Relaxed point defects in Ag5Li5Sc6In4O20 (C2/m)

Each is one defect in a periodic cell, named by the atoms that it adds and removes. Nearby atoms may have rearranged, and its site needn't be the most stable one. Unless it was free, the lattice is the bulk crystal's, which may come from another functional.

Cd in place of one In atom (Ag15CdIn11Li15O60Sc18, charge -1), loosely relaxed in r2SCAN:
120
Lattice="8.2474 7.9457 0.0129 8.2474 -7.9457 0.0129 5.5003 0 -11.2215" pbc="T T T"
Ag 13.749 -4.752 -11.198
Ag 10.997 -3.195 -11.198
Ag 8.246 -1.588 -11.208
Ag 10.993 0.007 -11.208
Ag 8.246 1.58 -11.206
Ag 19.25 1.584 -11.192
Ag 11.001 3.196 -11.193
Ag 16.499 3.2 -11.188
Ag 13.745 4.75 -11.195
O 16.597 -3.347 -9.166
O 13.565 -1.586 -9.187
O 5.534 -0.001 -9.155
O 16.604 0.118 -9.195
O 13.774 -4.72 -9.122
O 11.012 -3.226 -9.122
O 8.211 -1.589 -9.131
O 19.211 -1.584 -9.125
O 11.017 0.019 -9.14
O 8.204 1.577 -9.127
O 13.706 1.608 -9.134
O 19.225 1.602 -9.113
O 11.039 3.229 -9.116
O 16.522 3.243 -9.109
O 13.778 4.727 -9.116
Sc 10.088 -4.774 -8.051
In 10.099 -1.597 -8.056
Cd 15.585 -1.603 -8.139
Sc 7.344 0.004 -8.053
Sc 12.868 0 -8.058
In 10.082 1.612 -8.051
In 12.84 -6.334 -8.042
Sc 7.335 -3.167 -8.043
Sc 12.846 -3.159 -8.043
Sc 18.325 -0.004 -8.038
In 15.588 1.602 -8.047
Sc 7.33 3.193 -8.047
Sc 12.827 3.175 -8.034
Sc 10.068 4.795 -8.041
In 12.831 6.345 -8.045
O 11.875 -4.714 -6.892
O 14.585 -3.308 -6.861
O 9.145 -3.22 -6.896
O 6.472 -1.58 -6.907
O 11.978 -1.567 -6.889
O 17.571 -1.569 -6.854
O 3.665 0.012 -6.893
O 9.138 -0.007 -6.888
O 6.474 1.564 -6.904
O 11.958 1.586 -6.899
O 17.474 1.594 -6.885
O 9.142 3.231 -6.884
O 14.643 3.241 -6.889
O 11.904 4.715 -6.893
O 14.598 0.086 -6.847
Li 13.804 -1.597 -5.66
Li 16.492 -0.1 -5.669
Li 10.989 -6.377 -5.604
Li 8.235 -4.704 -5.605
Li 13.692 -4.67 -5.601
Li 10.963 -3.278 -5.61
Li 8.298 -1.566 -5.625
Li 5.549 0.014 -5.629
Li 11.153 0.005 -5.645
Li 8.243 1.623 -5.61
Li 13.799 1.582 -5.627
Li 10.912 3.269 -5.602
Li 8.161 4.73 -5.627
Li 13.725 4.673 -5.593
Li 10.993 6.376 -5.625
O 10.102 -4.724 -4.279
O 7.351 -3.246 -4.278
O 12.849 -3.249 -4.268
O 4.526 -1.594 -4.282
O 10.015 -1.605 -4.293
O 15.522 -1.603 -4.296
O 7.344 0.002 -4.322
O 12.835 -0.002 -4.313
O 18.35 -0.005 -4.291
O 4.519 1.583 -4.285
O 10.017 1.608 -4.286
O 15.509 1.593 -4.265
O 7.355 3.23 -4.275
O 12.857 3.24 -4.257
O 10.106 4.705 -4.263
In 9.153 -6.352 -3.151
In 6.411 -1.609 -3.154
In 11.906 -1.613 -3.156
Sc 3.654 -0.008 -3.161
Sc 9.158 0.002 -3.185
Sc 14.645 -0.004 -3.165
Sc 11.906 -4.783 -3.129
Sc 9.154 -3.18 -3.141
Sc 14.65 -3.182 -3.129
In 6.408 1.604 -3.146
In 11.904 1.607 -3.147
Sc 9.156 3.173 -3.128
Sc 14.656 3.169 -3.117
Sc 11.906 4.773 -3.127
In 9.16 6.335 -3.148
O 8.222 -4.733 -2.058
O 5.47 -3.222 -2.058
O 10.964 -3.225 -2.07
O 2.784 -1.585 -2.067
O 8.292 -1.581 -2.088
O 13.783 -1.586 -2.069
O 5.464 -0.004 -2.062
O 10.956 -0.007 -2.079
O 16.448 -0.011 -2.055
O 2.783 1.576 -2.07
O 8.287 1.573 -2.07
O 13.781 1.569 -2.057
O 5.467 3.217 -2.057
O 8.21 4.725 -2.057
O 10.967 3.217 -2.048
Ag 11.015 -3.234 0.004
Ag 8.203 -1.584 -0.016
Ag 13.74 -1.585 0.017
Ag 11.01 0.036 -0.014
Ag 16.486 -0.005 0.021
Ag 8.246 1.586 0.011

Cd in place of one In atom (Ag15CdIn11Li15O60Sc18, charge +1), loosely relaxed in r2SCAN:
120
Lattice="8.2474 7.9457 0.0129 8.2474 -7.9457 0.0129 5.5003 0 -11.2215" pbc="T T T"
Ag 13.737 -4.754 -11.168
Ag 10.983 -3.189 -11.185
Ag 8.218 -1.598 -11.205
Ag 19.15 -1.568 -11.163
Ag 21.953 -0.027 -11.176
Ag 8.24 1.54 -11.16
Ag 13.817 1.55 -11.184
Ag 19.27 1.603 -11.196
Ag 11.028 3.097 -11.204
Ag 16.501 3.226 -11.2
Ag 13.741 4.728 -11.174
O 16.605 -3.511 -9.25
O 16.663 0.232 -9.329
O 13.472 -1.63 -9.247
O 10.914 -0.019 -9.163
O 13.752 -4.75 -9.096
O 11.009 -3.213 -9.107
O 8.156 -1.628 -9.122
O 5.46 -0.048 -9.125
O 8.178 1.524 -9.077
O 13.771 1.476 -9.056
O 19.206 1.596 -9.101
O 11.072 3.06 -9.131
O 16.513 3.25 -9.115
O 13.715 4.66 -9.091
O 19.05 -1.618 -9.037
Cd 15.6 -1.638 -8.893
Sc 12.675 -0.064 -8.229
Sc 10.115 4.565 -8.247
Sc 10.086 -4.744 -8.067
Sc 7.3 -3.196 -8.051
Sc 18.286 0.074 -8.053
In 12.807 -6.367 -8.008
Sc 12.848 -3.197 -7.987
In 10.037 -1.644 -8.024
Sc 7.284 -0.046 -8.048
In 15.647 1.596 -8.047
Sc 7.282 3.147 -8.005
Sc 12.85 3.094 -7.982
In 12.77 6.296 -8.03
In 10.022 1.539 -7.947
O 11.859 -4.729 -6.874
O 14.588 -3.335 -6.874
O 9.107 -3.243 -6.886
O 6.415 -1.651 -6.896
O 11.993 -1.553 -6.924
O 16.735 -1.047 -6.878
O 3.559 -0.065 -6.886
O 9.088 -0.062 -6.866
O 6.434 1.52 -6.879
O 11.997 1.479 -6.924
O 17.497 1.664 -6.867
O 14.627 3.142 -6.866
O 9.142 3.262 -6.908
O 11.789 4.656 -6.947
O 15.386 -0.331 -6.847
Li 14.067 -1.745 -5.686
Li 10.983 -6.267 -5.566
Li 8.318 -4.686 -5.562
Li 10.982 -3.289 -5.573
Li 8.285 -1.603 -5.609
Li 11.265 -0.057 -5.635
Li 5.577 0.059 -5.558
Li 8.177 1.549 -5.555
Li 10.767 3.444 -5.601
Li 7.933 4.749 -5.634
Li 13.711 -4.694 -5.547
Li 16.702 0.35 -5.499
Li 13.682 1.874 -5.475
Li 13.899 4.739 -5.515
Li 11.262 6.442 -5.485
O 12.89 0.052 -4.352
O 10.109 -4.725 -4.273
O 7.361 -3.221 -4.288
O 12.879 -3.25 -4.266
O 4.54 -1.565 -4.282
O 10.047 -1.594 -4.332
O 7.345 0.03 -4.336
O 18.355 0.035 -4.275
O 4.531 1.595 -4.284
O 15.565 1.619 -4.251
O 10.012 1.656 -4.317
O 7.347 3.248 -4.258
O 12.914 3.269 -4.265
O 10.137 4.762 -4.27
O 15.495 -1.646 -4.223
Sc 9.184 -3.148 -3.158
In 6.427 -1.585 -3.156
In 11.946 -1.591 -3.206
Sc 9.183 0.031 -3.231
Sc 14.662 0.005 -3.163
In 11.918 1.646 -3.181
In 9.178 -6.318 -3.051
Sc 11.925 -4.767 -3.134
Sc 3.665 0.026 -3.123
In 6.429 1.619 -3.123
Sc 9.163 3.198 -3.134
Sc 14.689 3.193 -3.065
Sc 11.928 4.79 -3.102
In 9.158 6.353 -3.149
Sc 14.657 -3.167 -3.044
O 10.983 0.016 -2.164
O 10.987 -3.195 -2.117
O 2.795 -1.565 -2.063
O 8.316 -1.546 -2.13
O 5.484 0.008 -2.065
O 8.319 1.585 -2.061
O 13.794 1.592 -2.062
O 10.984 3.237 -2.063
O 8.248 -4.676 -2.025
O 5.493 -3.191 -2.044
O 13.771 -1.552 -2.033
O 16.459 0.003 -2.029
O 2.813 1.602 -2.026
O 5.464 3.209 -2.036
O 8.238 4.731 -2.028
Ag 11.056 -3.358 -0.087
Ag 8.111 -1.59 -0.091
Ag 11.075 0.162 -0.138
Ag 5.433 -0.009 -0.01
